Relaxed point defects in Al3SbTe3 (Pna21)

Each is one defect in a periodic cell, named by the atoms that it adds and removes. Nearby atoms may have rearranged, and its site needn't be the most stable one. Unless it was free, the lattice is the bulk crystal's, which may come from another functional.

One interstitial Te atom (Al24Sb8Te25, charge -1, atomic moments summing to 0.6 μB), relaxed in r2SCAN+rVV10:
57
Lattice="-7.3721 0 6.9905 -7.3721 0 -6.9905 0 -16.9882 0" pbc="T T T"
Te -6.721 -13.873 -4.393
Te -6.71 -9.389 -4.4
Sb -6.717 -5.346 -4.35
Te -6.831 -1.031 -4.405
Te -10.101 -16.121 -4.324
Al -7.842 -11.628 -3.582
Al -4.17 -13.668 -3.544
Al -8.174 -7.395 -3.511
Al -4.184 -5.447 -3.501
Al -7.907 -3.138 -3.491
Al -4.522 -1.307 -3.406
Te -11.667 -9.485 -0.96
Sb -4.378 -13.854 -0.87
Sb -8.051 -11.654 -0.925
Te -7.979 -16.038 -0.827
Sb -11.669 -13.838 -0.834
Te -4.247 -9.424 -0.788
Te -8.107 -7.443 -0.825
Te -11.596 -5.451 -0.813
Te -4.222 -5.459 -0.819
Te -7.916 -3.076 -0.802
Te -11.788 -1.071 -0.799
Te -4.445 -1.117 -0.731
Al -14.225 -13.904 -0.115
Al -14.057 -9.546 -0.087
Al -2.961 -15.945 -0.018
Al -6.695 -9.587 -0.034
Al -14.13 -5.324 -0.036
Al -6.757 -5.323 -0.034
Al -10.457 -3.193 -0.013
Al -3.057 -3.216 -0.005
Al -6.882 -13.882 0.136
Al -3.207 -11.656 0.057
Al -10.363 -15.966 0.16
Al -10.581 -11.559 0.204
Te -9.293 -13.367 1.914
Te -10.452 -7.52 2.498
Te -3.175 -7.59 2.583
Sb -6.711 -5.326 2.633
Te -6.78 -0.891 2.619
Te -3.004 -11.574 2.719
Te -6.729 -9.591 2.662
Sb -10.364 -3.248 2.659
Sb -3.048 -3.214 2.661
Te -10.585 -16.228 2.822
Te -6.297 -13.808 2.752
Te -11.03 -10.924 3.004
Al -3.882 -13.924 3.524
Al -8.338 -11.538 3.47
Al -8.078 -7.438 3.451
Al -4.204 -5.435 3.49
Al -7.829 -3.065 3.48
Al -4.381 -1.065 3.504
Te -7.967 -16.041 6.002
Sb -8.089 -11.668 6.113
Te -8.129 -7.429 6.139
Te -7.902 -3.073 6.176

One interstitial Sb atom (Al24Sb9Te24, charge +1), loosely relaxed in r2SCAN+rVV10:
57
Lattice="-7.3721 0 6.9905 -7.3721 0 -6.9905 0 -16.9882 0" pbc="T T T"
Te -6.75 -0.957 -4.473
Sb -6.678 -5.355 -4.378
Te -6.914 -13.993 -4.282
Te -6.668 -9.644 -4.208
Al -7.822 -3.088 -3.554
Al -4.394 -13.877 -3.475
Al -8.069 -11.765 -3.468
Al -8.047 -7.476 -3.514
Al -4.388 -1.086 -3.515
Al -4.182 -5.387 -3.448
Te -11.657 -9.762 -1.19
Te -11.893 -4.895 -1.214
Te -8.013 -16.043 -0.909
Te -7.887 -3.012 -0.871
Sb -11.835 -13.866 -0.814
Sb -4.4 -13.836 -0.81
Sb -8.065 -11.715 -0.805
Te -4.335 -9.456 -0.772
Te -8.087 -7.442 -0.839
Te -4.23 -5.364 -0.785
Te -11.809 -0.992 -0.781
Te -4.507 -0.989 -0.838
Al -6.792 -5.283 -0.105
Al -3.108 -3.06 -0.085
Al -10.379 -15.904 0.038
Al -3.007 -15.929 0.017
Al -14.369 -13.812 0.024
Al -3.207 -11.616 0.015
Al -6.734 -9.589 0.025
Al -14.247 -5.227 -0.048
Al -10.385 -3.064 -0.037
Al -6.912 -13.938 0.066
Al -10.537 -11.765 0.094
Al -13.899 -9.25 0.144
Sb -11.517 -7.48 0.489
Sb -6.719 -5.344 2.545
Te -3.065 -7.649 2.571
Sb -10.34 -3.211 2.623
Sb -2.968 -3.116 2.569
Te -6.756 -0.954 2.555
Te -2.968 -15.958 2.708
Te -10.33 -15.949 2.717
Te -6.912 -13.963 2.75
Te -10.588 -11.618 2.744
Te -3.21 -11.642 2.705
Te -6.692 -9.621 2.7
Te -10.576 -7.83 3.199
Al -4.123 -5.417 3.171
Al -4.37 -13.875 3.507
Al -7.989 -7.467 3.481
Al -7.809 -3.092 3.477
Al -4.392 -1.073 3.523
Al -8.049 -11.717 3.6
Te -8.004 -15.987 6.077
Te -7.973 -2.952 6.142
Te -8.16 -7.37 6.15
Sb -8.028 -11.467 6.258

One interstitial Sb atom (Al24Sb9Te24, charge +3), loosely relaxed in r2SCAN+rVV10:
57
Lattice="-7.3721 0 6.9905 -7.3721 0 -6.9905 0 -16.9882 0" pbc="T T T"
Te -6.742 -0.93 -4.513
Te -6.921 -9.598 -4.395
Sb -6.697 -5.31 -4.406
Te -6.881 -14.025 -4.323
Al -4.352 -13.831 -3.554
Al -4.141 -5.117 -3.614
Al -8.082 -11.87 -3.455
Al -8.209 -7.348 -3.538
Al -7.823 -3.024 -3.532
Al -4.386 -0.974 -3.521
Sb -5.069 -8.036 -2.698
Te -7.999 -16.076 -0.99
Sb -11.77 -13.853 -0.858
Sb -4.455 -13.91 -0.89
Te -11.597 -9.382 -0.893
Te -4.195 -5.338 -0.918
Te -7.877 -2.995 -0.861
Te -11.836 -1.015 -0.86
Sb -8.107 -11.718 -0.806
Te -8.044 -7.422 -0.812
Te -11.553 -5.386 -0.848
Te -4.457 -1.061 -0.842
Te -4.23 -9.451 -0.445
Al -14.007 -9.544 -0.153
Al -14.091 -5.253 -0.102
Al -6.731 -5.22 -0.058
Al -10.426 -3.092 -0.121
Al -2.972 -3.078 -0.062
Al -2.998 -15.965 -0.015
Al -10.36 -15.942 -0.025
Al -14.282 -13.987 -0.02
Al -6.954 -13.979 0.021
Al -3.118 -11.858 0.017
Al -10.657 -11.608 0.002
Al -6.821 -9.616 0.125
Te -10.364 -7.392 2.434
Sb -10.289 -2.981 2.538
Te -6.723 -0.894 2.48
Te -3.207 -7.535 2.628
Sb -6.691 -5.287 2.606
Sb -2.967 -3.114 2.599
Te -10.3 -15.89 2.658
Te -2.923 -15.909 2.66
Te -6.91 -13.999 2.691
Te -3.21 -11.596 2.678
Te -10.613 -11.535 2.703
Te -6.689 -9.616 2.767
Al -7.787 -3.004 3.44
Al -4.376 -13.868 3.465
Al -8.081 -11.768 3.473
Al -4.165 -5.308 3.457
Al -4.366 -1.012 3.454
Al -7.947 -7.42 3.558
Te -8.017 -16.071 5.994
Sb -8.016 -11.702 6.139
Te -7.838 -2.99 6.124
Te -8.121 -7.413 6.196

One interstitial Sb atom (Al24Sb9Te24, charge -1), loosely relaxed in r2SCAN+rVV10:
57
Lattice="-7.3721 0 6.9905 -7.3721 0 -6.9905 0 -16.9882 0" pbc="T T T"
Te -7.361 -16.924 -6.312
Sb -6.605 -5.34 -4.35
Te -6.87 -13.798 -4.161
Te -6.598 -9.513 -4.223
Sb -6.915 -0.62 -3.653
Al -8.048 -11.58 -3.456
Al -8.014 -7.419 -3.452
Al -4.076 -5.423 -3.515
Al -7.774 -3.092 -3.524
Al -4.334 -1.075 -3.492
Al -4.316 -13.855 -3.356
Te -11.657 -1.23 -0.893
Sb -11.908 -13.851 -0.813
Sb -8.2 -11.608 -0.803
Te -11.7 -9.475 -0.829
Te -4.332 -9.52 -0.843
Te -8.073 -7.474 -0.766
Te -11.488 -5.521 -0.826
Te -4.135 -5.514 -0.833
Te -7.783 -3.169 -0.81
Te -4.183 -1.076 -0.78
Te -8.007 -16.071 -0.692
Sb -4.414 -14.015 -0.708
Al -10.477 -15.949 -0.123
Al -6.959 -13.814 -0.099
Al -2.967 -3.274 -0.058
Al -3.257 -11.711 0.01
Al -14.016 -5.424 -0.026
Al -6.651 -5.404 -0.013
Al -10.297 -3.288 -0.032
Al -2.602 -16.054 0.107
Al -14.405 -14.21 0.11
Al -10.702 -11.651 0.108
Al -14.088 -9.575 0.088
Al -6.702 -9.616 0.102
Te -10.476 -15.943 2.521
Te -6.812 -13.776 2.564
Te -10.407 -7.593 2.605
Te -3.017 -7.592 2.605
Sb -6.602 -5.407 2.648
Sb -10.301 -3.179 2.629
Sb -2.923 -3.198 2.603
Te -6.744 -0.928 2.622
Te -3.188 -11.531 2.71
Te -3 -15.864 2.804
Te -10.555 -11.607 2.794
Te -6.653 -9.6 2.786
Al -7.749 -3.139 3.417
Al -4.331 -1.096 3.429
Al -4.377 -13.741 3.523
Al -8.029 -7.471 3.539
Al -4.075 -5.431 3.477
Al -8.04 -11.717 3.659
Te -8.487 -15.203 5.151
Te -7.826 -3.257 6.095
Te -8.101 -7.467 6.22
Sb -8.039 -11.717 6.333

One interstitial Sb atom (Al24Sb9Te24, charge -3), relaxed in r2SCAN+rVV10:
57
Lattice="-7.3721 0 6.9905 -7.3721 0 -6.9905 0 -16.9882 0" pbc="T T T"
Te -6.654 -13.909 -4.473
Te -6.807 -9.335 -4.502
Te -6.798 -1.058 -4.482
Te -10.1 -16.142 -4.402
Sb -6.742 -5.349 -4.378
Al -4.098 -13.511 -3.632
Al -7.734 -11.664 -3.607
Al -8.217 -7.382 -3.514
Al -4.198 -5.457 -3.547
Al -7.905 -3.127 -3.535
Al -4.489 -1.312 -3.463
Te -7.917 -16.107 -0.976
Sb -4.443 -13.826 -0.953
Sb -8.12 -11.682 -0.985
Sb -11.666 -13.849 -0.888
Te -11.668 -9.554 -0.934
Te -4.227 -5.45 -0.856
Te -8.08 -7.492 -0.843
Te -11.618 -5.444 -0.84
Te -7.937 -3.106 -0.842
Te -4.465 -1.119 -0.787
Te -11.71 -1 -0.831
Te -4.254 -9.364 -0.538
Al -14.212 -13.927 -0.182
Al -14.098 -9.587 -0.167
Al -3.015 -15.895 -0.087
Al -6.769 -5.352 -0.076
Al -14.156 -5.339 -0.066
Al -10.491 -3.168 -0.052
Al -6.716 -9.698 -0.002
Al -3.069 -3.196 -0.049
Al -6.975 -13.921 0.095
Al -3.223 -11.685 0.064
Al -10.194 -15.821 0.21
Al -10.697 -11.584 0.431
Sb -9.334 -13.41 1.759
Te -10.458 -7.47 2.401
Te -3.222 -7.555 2.625
Sb -6.722 -5.324 2.591
Sb -10.375 -3.275 2.622
Sb -3.053 -3.192 2.62
Te -6.777 -0.889 2.589
Te -6.302 -13.807 2.67
Te -2.92 -11.658 2.708
Te -6.855 -9.663 2.689
Te -10.507 -16.277 2.813
Te -11.242 -10.825 3.17
Al -8.653 -11.536 3.421
Al -8.102 -7.447 3.383
Al -7.841 -3.062 3.428
Al -3.911 -13.964 3.48
Al -4.225 -5.388 3.473
Al -4.373 -1.045 3.487
Te -8.002 -16.072 5.991
Sb -8.132 -11.707 6.044
Te -8.144 -7.431 6.072
Te -7.906 -3.077 6.133

One interstitial Sb atom (Al24Sb9Te24, charge +2, atomic moments summing to 0.5 μB), loosely relaxed in r2SCAN+rVV10:
57
Lattice="-7.3721 0 6.9905 -7.3721 0 -6.9905 0 -16.9882 0" pbc="T T T"
Te -7.134 -9.655 -4.532
Te -6.745 -0.914 -4.475
Sb -6.662 -5.304 -4.397
Te -6.916 -14.028 -4.33
Al -4.389 -13.833 -3.55
Al -8.138 -11.877 -3.48
Al -8.105 -7.346 -3.506
Al -4.145 -5.223 -3.528
Al -7.797 -3.037 -3.525
Al -4.384 -0.992 -3.505
Sb -4.803 -8.528 -2.972
Te -8.024 -16.05 -0.985
Sb -4.464 -13.862 -0.882
Sb -11.802 -13.849 -0.86
Te -11.633 -9.355 -0.876
Te -4.147 -5.366 -0.857
Sb -8.096 -11.666 -0.831
Te -8.04 -7.399 -0.811
Te -11.559 -5.359 -0.834
Te -7.861 -3.014 -0.845
Te -11.822 -1.028 -0.833
Te -4.461 -1.042 -0.827
Te -4.175 -9.327 -0.323
Al -14.064 -9.561 -0.204
Al -10.664 -11.59 -0.051
Al -14.091 -5.234 -0.077
Al -6.684 -5.24 -0.058
Al -10.402 -3.101 -0.06
Al -3.005 -3.095 -0.053
Al -10.382 -15.929 -0.012
Al -3.024 -15.936 -0.014
Al -14.318 -13.954 -0.023
Al -6.974 -13.941 -0.001
Al -3.184 -11.759 0.041
Al -6.778 -9.555 0.086
Te -10.217 -7.271 2.351
Te -6.736 -0.896 2.518
Te -10.631 -11.566 2.649
Sb -6.62 -5.249 2.609
Sb -2.937 -3.086 2.609
Sb -10.319 -3.038 2.602
Te -10.32 -15.888 2.671
Te -2.954 -15.912 2.665
Te -6.956 -14.005 2.669
Te -3.271 -11.644 2.714
Te -6.688 -9.631 2.745
Te -3.137 -7.492 2.695
Al -8.109 -11.762 3.441
Al -4.43 -13.896 3.466
Al -7.871 -7.384 3.531
Al -4.115 -5.274 3.48
Al -7.806 -3.016 3.463
Al -4.372 -1.026 3.477
Te -8.034 -16.06 6.013
Sb -8.085 -11.701 6.099
Te -7.853 -2.985 6.144
Te -8.109 -7.386 6.161

One interstitial Sb atom (Al24Sb9Te24, charge -2, atomic moments summing to 0.3 μB), loosely relaxed in r2SCAN+rVV10:
57
Lattice="-7.3721 0 6.9905 -7.3721 0 -6.9905 0 -16.9882 0" pbc="T T T"
Te -7.34 -16.938 -6.38
Sb -6.605 -5.361 -4.402
Te -6.877 -13.785 -4.171
Te -6.613 -9.503 -4.225
Sb -6.929 -0.649 -3.702
Al -7.746 -3.12 -3.557
Al -8.049 -11.573 -3.453
Al -4.081 -5.409 -3.549
Al -4.367 -1.134 -3.46
Al -4.325 -13.875 -3.366
Al -8.019 -7.394 -3.437
Te -4.114 -5.5 -0.85
Te -7.564 -3.073 -0.856
Te -11.604 -1.279 -0.869
Sb -11.912 -13.867 -0.811
Sb -8.212 -11.59 -0.798
Te -11.699 -9.456 -0.806
Te -4.348 -9.52 -0.838
Te -0.87 -7.576 -0.765
Te -11.487 -5.457 -0.788
Te -4.221 -1.04 -0.757
Te -8.004 -16.038 -0.689
Sb -4.411 -14.009 -0.717
Te -8.074 -7.433 -0.748
Al -10.481 -15.975 -0.122
Al -6.951 -13.791 -0.1
Al -14.068 -5.524 -0.099
Al -10.111 -3.316 -0.064
Al -3.263 -11.707 0.01
Al -6.616 -5.366 -0.002
Al -2.99 -3.245 -0.049
Al -2.588 -16.061 0.087
Al -14.417 -14.22 0.094
Al -10.721 -11.654 0.097
Al -14.102 -9.575 0.082
Al -6.718 -9.591 0.104
Te -10.532 -15.983 2.517
Te -6.793 -13.742 2.561
Te -10.424 -7.606 2.61
Te -3.026 -7.575 2.628
Sb -10.285 -3.175 2.601
Sb -2.925 -3.213 2.619
Te -3.192 -11.526 2.714
Sb -6.606 -5.399 2.678
Te -6.738 -0.931 2.672
Te -3.004 -15.867 2.796
Te -10.561 -11.627 2.783
Te -6.664 -9.586 2.782
Al -4.362 -13.75 3.525
Al -4.082 -5.419 3.54
Al -7.768 -3.137 3.477
Al -4.315 -1.108 3.461
Al -8.055 -7.468 3.559
Al -8.047 -11.706 3.662
Te -8.51 -15.167 5.124
Te -7.845 -3.277 6.14
Sb -8.041 -11.728 6.335

One interstitial Al atom (Al25Sb8Te24, charge +3), loosely relaxed in r2SCAN+rVV10:
57
Lattice="-7.3721 0 6.9905 -7.3721 0 -6.9905 0 -16.9882 0" pbc="T T T"
Te -6.672 -1.014 -4.481
Te -6.776 -13.767 -4.398
Sb -6.578 -5.346 -4.384
Te -6.558 -9.536 -4.33
Al -4.169 -13.783 -3.524
Al -8.06 -11.512 -3.507
Al -8.011 -7.421 -3.508
Al -4.065 -5.458 -3.509
Al -7.839 -3.214 -3.459
Al -4.212 -1.067 -3.452
Al -7.917 -15.971 -3.385
Te -11.64 -9.419 -0.986
Te -4.29 -9.407 -1.01
Sb -11.737 -13.783 -0.87
Sb -4.306 -13.823 -0.869
Sb -8.076 -11.591 -0.859
Te -7.912 -16.09 -0.773
Te -8.095 -7.418 -0.826
Te -11.512 -5.496 -0.835
Te -4.132 -5.49 -0.831
Te -7.817 -3.078 -0.815
Te -11.737 -1.147 -0.807
Te -4.383 -1.086 -0.799
Al -14.315 -13.89 -0.196
Al -2.918 -15.96 -0.132
Al -3.204 -11.513 -0.075
Al -14.049 -5.35 -0.066
Al -2.983 -3.248 -0.07
Al -10.48 -15.952 -0.045
Al -6.818 -13.752 -0.036
Al -10.597 -11.525 -0.002
Al -14.006 -9.521 -0.028
Al -6.639 -9.494 -0.013
Al -6.657 -5.357 -0.038
Al -10.346 -3.275 -0.03
Te -10.384 -7.58 2.515
Te -3.001 -7.579 2.517
Te -10.253 -15.927 2.628
Te -3.051 -15.925 2.636
Te -6.833 -13.907 2.638
Te -3.176 -11.458 2.621
Sb -6.609 -5.355 2.628
Sb -10.299 -3.195 2.636
Sb -2.941 -3.211 2.606
Te -6.715 -0.906 2.59
Te -10.533 -11.493 2.675
Te -6.568 -9.529 2.661
Al -7.975 -11.609 3.415
Al -4.317 -13.654 3.466
Al -8.024 -7.437 3.488
Al -4.089 -5.47 3.472
Al -7.756 -3.11 3.455
Al -4.367 -1.199 3.52
Te -7.885 -16.151 6.088
Sb -8.054 -11.606 6.089
Te -7.831 -3.091 6.144
Te -8.092 -7.441 6.171

One interstitial Al atom (Al25Sb8Te24, charge +2, atomic moments summing to 0.4 μB), relaxed in r2SCAN+rVV10:
57
Lattice="-7.3721 0 6.9905 -7.3721 0 -6.9905 0 -16.9882 0" pbc="T T T"
Te -6.452 -1.138 -4.565
Te -6.852 -13.901 -4.352
Sb -6.561 -5.393 -4.39
Te -6.613 -9.602 -4.321
Al -4.263 -13.789 -3.517
Al -8.097 -11.623 -3.506
Al -8.005 -7.456 -3.507
Al -4.041 -5.44 -3.529
Al -7.761 -3.206 -3.511
Al -4.083 -1.091 -3.469
Al -7.979 -16.277 -3.385
Te -11.66 -9.395 -0.958
Te -4.302 -9.401 -0.976
Sb -11.76 -13.781 -0.869
Sb -4.339 -13.801 -0.856
Sb -8.11 -11.603 -0.852
Te -11.491 -5.446 -0.857
Te -7.789 -3.068 -0.852
Te -8.082 -7.41 -0.826
Te -4.109 -5.461 -0.849
Te -11.695 -1.092 -0.847
Te -4.353 -1.077 -0.829
Te -7.848 -16.079 -0.724
Al -10.409 -15.913 -0.062
Al -2.954 -15.922 -0.095
Al -14.322 -13.908 -0.137
Al -14.028 -5.352 -0.069
Al -6.636 -5.339 -0.062
Al -10.32 -3.221 -0.058
Al -2.955 -3.218 -0.076
Al -6.844 -13.745 0.021
Al -10.633 -11.525 0.006
Al -3.224 -11.515 -0.033
Al -14.029 -9.536 -0.017
Al -6.664 -9.514 -0.013
Te -10.364 -7.578 2.53
Te -2.996 -7.553 2.522
Te -10.249 -15.875 2.629
Te -3.163 -15.784 2.614
Sb -6.553 -5.364 2.604
Sb -10.205 -3.221 2.608
Sb -2.886 -3.142 2.594
Te -6.697 -0.919 2.588
Te -6.966 -13.861 2.688
Te -10.628 -11.479 2.686
Te -3.218 -11.448 2.653
Te -6.606 -9.556 2.665
Al -8.085 -11.584 3.445
Al -4.034 -5.41 3.449
Al -7.688 -3.133 3.442
Al -4.46 -13.617 3.461
Al -7.995 -7.426 3.479
Al -4.318 -1.1 3.474
Te -7.92 -16.149 6.113
Sb -8.079 -11.62 6.121
Te -7.802 -3.097 6.13
Te -8.083 -7.433 6.163

Te in place of one Al atom (Al23Sb8Te25, charge +1), relaxed in r2SCAN+rVV10:
56
Lattice="-7.3721 0 6.9905 -7.3721 0 -6.9905 0 -16.9882 0" pbc="T T T"
Te -6.751 -0.909 -4.426
Te -6.62 -9.553 -4.284
Sb -6.62 -5.332 -4.347
Te -6.873 -13.946 -3.834
Al -8.033 -7.418 -3.487
Al -4.088 -5.405 -3.519
Al -7.782 -3.085 -3.526
Al -4.375 -1.07 -3.499
Al -4.309 -13.776 -3.432
Al -8.005 -11.631 -3.44
Sb -11.657 -13.848 -0.963
Te -8.075 -16.069 -0.895
Te -11.691 -9.407 -0.946
Te -4.335 -9.446 -0.949
Sb -4.365 -13.858 -0.781
Sb -8.137 -11.598 -0.786
Te -8.111 -7.41 -0.802
Te -4.182 -5.457 -0.829
Te -11.55 -5.443 -0.828
Te -7.869 -3.059 -0.834
Te -11.831 -1.114 -0.823
Te -4.459 -1.112 -0.808
Al -6.957 -13.887 -0.08
Al -10.443 -16.019 0.043
Al -3.029 -16.013 -0.005
Te -14.411 -13.977 -0.022
Al -3.292 -11.577 0.027
Al -10.671 -11.534 0.025
Al -14.038 -9.493 0.036
Al -6.699 -9.509 0.029
Al -14.074 -5.312 -0.021
Al -6.711 -5.307 -0.035
Al -10.396 -3.197 -0.031
Al -3.038 -3.214 -0.033
Te -6.715 -0.929 2.548
Te -6.885 -13.922 2.64
Te -10.412 -7.569 2.573
Te -3.036 -7.574 2.571
Sb -6.622 -5.335 2.635
Sb -2.938 -3.172 2.635
Sb -10.316 -3.146 2.638
Te -10.368 -15.907 2.689
Te -2.897 -15.943 2.671
Te -10.584 -11.525 2.696
Te -3.164 -11.531 2.699
Te -6.596 -9.521 2.698
Al -4.328 -13.816 3.328
Al -8.012 -11.634 3.345
Al -8.039 -7.414 3.502
Al -4.095 -5.417 3.473
Al -7.78 -3.091 3.461
Al -4.334 -1.08 3.48
Te -8.127 -16.231 5.72
Sb -8.171 -11.474 6.014
Te -8.115 -7.415 6.194
Te -7.881 -3.077 6.155

Sb in place of one Al atom (Al23Sb9Te24, charge +2), relaxed in r2SCAN+rVV10:
56
Lattice="-7.3721 0 6.9905 -7.3721 0 -6.9905 0 -16.9882 0" pbc="T T T"
Te -6.744 -0.933 -4.428
Te -6.62 -9.57 -4.272
Sb -6.625 -5.345 -4.345
Te -6.943 -13.994 -4.176
Al -4.329 -13.818 -3.527
Al -8.058 -11.634 -3.497
Al -8.049 -7.42 -3.484
Al -4.098 -5.425 -3.512
Al -7.788 -3.1 -3.514
Al -4.37 -1.108 -3.51
Te -8.023 -15.984 -0.997
Te -11.699 -9.432 -0.974
Te -4.331 -9.433 -0.963
Sb -11.58 -13.847 -0.908
Sb -4.423 -13.863 -0.85
Sb -8.087 -11.613 -0.82
Te -8.127 -7.402 -0.8
Te -11.544 -5.456 -0.83
Te -4.181 -5.464 -0.825
Te -7.856 -3.047 -0.825
Te -11.79 -1.111 -0.809
Te -4.426 -1.104 -0.817
Sb -14.293 -13.819 -0.055
Al -10.375 -16.048 0.043
Al -3.068 -15.986 0.005
Al -6.953 -13.872 0.014
Al -3.359 -11.584 0.008
Al -10.614 -11.508 0.025
Al -6.701 -9.486 0.012
Al -14.062 -5.306 -0.016
Al -6.709 -5.304 -0.035
Al -10.379 -3.224 -0.029
Al -3.032 -3.226 -0.025
Al -14.029 -9.454 0.056
Te -10.418 -7.586 2.572
Te -3.042 -7.585 2.557
Sb -6.621 -5.344 2.633
Sb -10.313 -3.179 2.636
Sb -2.944 -3.176 2.639
Te -6.755 -0.909 2.604
Te -10.335 -15.939 2.7
Te -2.957 -15.937 2.667
Te -6.912 -13.952 2.713
Te -10.613 -11.527 2.7
Te -3.22 -11.522 2.683
Te -6.62 -9.544 2.69
Al -4.345 -13.809 3.372
Al -8.035 -11.645 3.375
Al -8.045 -7.414 3.5
Al -4.097 -5.427 3.472
Al -7.787 -3.108 3.467
Al -4.36 -1.098 3.488
Te -8 -16.161 6.04
Sb -8.207 -11.444 6.077
Te -8.119 -7.405 6.194
Te -7.878 -3.075 6.158

Sb in place of one Al atom (Al23Sb9Te24, charge +1, atomic moments summing to 0.6 μB), relaxed in r2SCAN+rVV10:
56
Lattice="-7.3721 0 6.9905 -7.3721 0 -6.9905 0 -16.9882 0" pbc="T T T"
Te -6.745 -0.932 -4.435
Te -6.626 -9.574 -4.294
Sb -6.624 -5.347 -4.348
Te -6.916 -14.002 -3.951
Al -4.325 -13.805 -3.469
Al -8.028 -11.648 -3.465
Al -8.038 -7.432 -3.491
Al -4.093 -5.414 -3.517
Al -7.784 -3.098 -3.521
Al -4.369 -1.082 -3.506
Te -11.696 -9.417 -0.954
Te -4.338 -9.422 -0.952
Te -8.011 -16.062 -0.903
Sb -11.656 -13.846 -0.942
Sb -4.391 -13.845 -0.806
Sb -8.113 -11.607 -0.803
Te -8.122 -7.405 -0.807
Te -11.547 -5.44 -0.829
Te -4.179 -5.449 -0.828
Te -7.863 -3.056 -0.83
Te -11.8 -1.096 -0.813
Te -4.444 -1.102 -0.815
Al -10.394 -15.998 0.023
Al -3.04 -15.989 -0.005
Sb -14.357 -13.901 0.02
Al -6.951 -13.88 -0.029
Al -3.305 -11.561 0.001
Al -10.65 -11.543 0
Al -14.049 -9.493 0.022
Al -6.703 -9.5 0.015
Al -14.072 -5.311 -0.023
Al -6.709 -5.308 -0.037
Al -10.389 -3.199 -0.03
Al -3.03 -3.205 -0.032
Te -10.413 -7.574 2.572
Te -3.041 -7.574 2.566
Sb -6.624 -5.342 2.633
Sb -10.314 -3.161 2.639
Sb -2.941 -3.168 2.636
Te -6.73 -0.925 2.576
Te -10.353 -15.92 2.687
Te -2.934 -15.936 2.667
Te -6.897 -13.921 2.67
Te -10.608 -11.542 2.677
Te -3.182 -11.534 2.68
Te -6.613 -9.533 2.687
Al -4.339 -13.808 3.362
Al -8.039 -11.634 3.363
Al -8.041 -7.418 3.503
Al -4.096 -5.417 3.471
Al -7.781 -3.099 3.467
Al -4.345 -1.082 3.489
Te -8.069 -16.191 5.887
Sb -8.183 -11.475 6.028
Te -8.115 -7.406 6.194
Te -7.873 -3.077 6.157

Al in place of one Te atom (Al25Sb8Te23, charge +1), relaxed in r2SCAN+rVV10:
56
Lattice="-7.3721 0 6.9905 -7.3721 0 -6.9905 0 -16.9882 0" pbc="T T T"
Al -6.761 -0.894 -4.981
Sb -6.735 -5.292 -4.389
Te -6.642 -9.546 -4.312
Te -6.783 -13.908 -4.218
Al -7.97 -2.96 -3.821
Al -4.411 -0.807 -3.789
Al -4.228 -13.741 -3.494
Al -7.99 -11.644 -3.471
Al -8.097 -7.418 -3.519
Al -4.199 -5.338 -3.547
Te -7.906 -16.098 -0.956
Te -7.886 -3.036 -1.03
Te -4.445 -1.055 -1
Te -11.658 -9.472 -0.948
Te -4.279 -9.488 -0.938
Te -11.58 -5.456 -0.88
Te -4.235 -5.472 -0.861
Sb -11.712 -13.858 -0.815
Sb -4.278 -13.888 -0.816
Sb -8.034 -11.676 -0.808
Te -8.112 -7.453 -0.831
Te -11.74 -1.077 -0.691
Te -0.407 -16.419 -0.26
Al -6.777 -5.282 -0.116
Al -10.346 -3.251 -0.064
Al -3.168 -3.19 -0.099
Al -10.262 -15.915 0.024
Al -6.843 -13.939 -0.022
Al -10.575 -11.584 0.016
Al -3.204 -11.605 0.027
Al -14.033 -9.623 -0.012
Al -6.658 -9.547 0.007
Al -14.1 -5.43 -0.049
Al -3.04 -16.076 0.094
Al -14.2 -13.938 0.111
Te -3.099 -7.564 2.524
Te -10.521 -7.507 2.545
Sb -6.755 -5.309 2.584
Sb -3.172 -3.152 2.584
Sb -10.407 -3.081 2.605
Te -10.125 -15.783 2.713
Te -6.815 -13.907 2.689
Te -3.147 -11.56 2.711
Te -10.526 -11.467 2.704
Te -6.645 -9.514 2.692
Te -6.866 -0.859 2.67
Te -3.005 -16.001 2.771
Al -4.217 -5.441 3.422
Al -4.297 -13.795 3.506
Al -7.986 -11.653 3.465
Al -8.132 -7.419 3.454
Al -7.884 -3.07 3.472
Al -4.501 -1.077 3.562
Sb -8.056 -11.76 6.15
Te -8.117 -7.52 6.148
Te -7.952 -3.187 6.18

Al in place of one Te atom (Al25Sb8Te23, charge +3), loosely relaxed in r2SCAN+rVV10:
56
Lattice="-7.3721 0 6.9905 -7.3721 0 -6.9905 0 -16.9882 0" pbc="T T T"
Al -6.687 -1.201 -5.929
Sb -6.611 -5.359 -4.35
Te -6.624 -9.542 -4.28
Te -6.899 -13.893 -4.217
Al -7.822 -3.109 -3.658
Al -4.511 -1.117 -3.704
Al -4.366 -13.711 -3.461
Al -8.055 -11.612 -3.467
Al -8.075 -7.454 -3.461
Al -4.092 -5.468 -3.478
Te -4.294 -9.445 -0.955
Te -7.979 -16.085 -0.9
Te -11.676 -9.433 -0.936
Te -11.501 -5.508 -0.869
Te -7.826 -3.002 -0.942
Te -4.515 -1.095 -0.949
Sb -11.761 -13.808 -0.824
Sb -4.361 -13.831 -0.794
Sb -8.067 -11.634 -0.802
Te -8.098 -7.42 -0.789
Te -4.148 -5.502 -0.795
Te -11.745 -1.103 -0.703
Al -6.706 -5.297 -0.078
Al -3.148 -3.178 -0.063
Al -10.34 -15.852 0.043
Al -6.921 -13.898 0.014
Al -3.237 -11.556 0.049
Al -10.595 -11.549 0.029
Al -14.039 -9.597 0.026
Al -6.652 -9.538 0.031
Al -14.008 -5.464 -0.016
Al -10.331 -3.298 -0.048
Al -3.113 -16.01 0.071
Al -14.235 -13.857 0.119
Te -10.394 -7.562 2.524
Te -3.044 -7.543 2.505
Sb -6.654 -5.289 2.626
Sb -10.347 -3.214 2.63
Sb -3.019 -3.054 2.618
Te -6.86 -0.794 2.616
Te -10.493 -15.922 2.718
Te -6.913 -13.907 2.719
Te -10.563 -11.495 2.712
Te -3.215 -11.493 2.725
Te -6.587 -9.537 2.715
Te -2.997 -15.926 2.757
Al -4.109 -5.422 3.439
Al -7.787 -3.013 3.444
Al -4.371 -13.749 3.492
Al -8.021 -11.625 3.489
Al -8.024 -7.441 3.499
Al -4.491 -1.001 3.486
Sb -8.098 -11.698 6.166
Te -8.115 -7.473 6.179
Te -7.859 -3.148 6.255
Te -7.889 -16.271 6.451
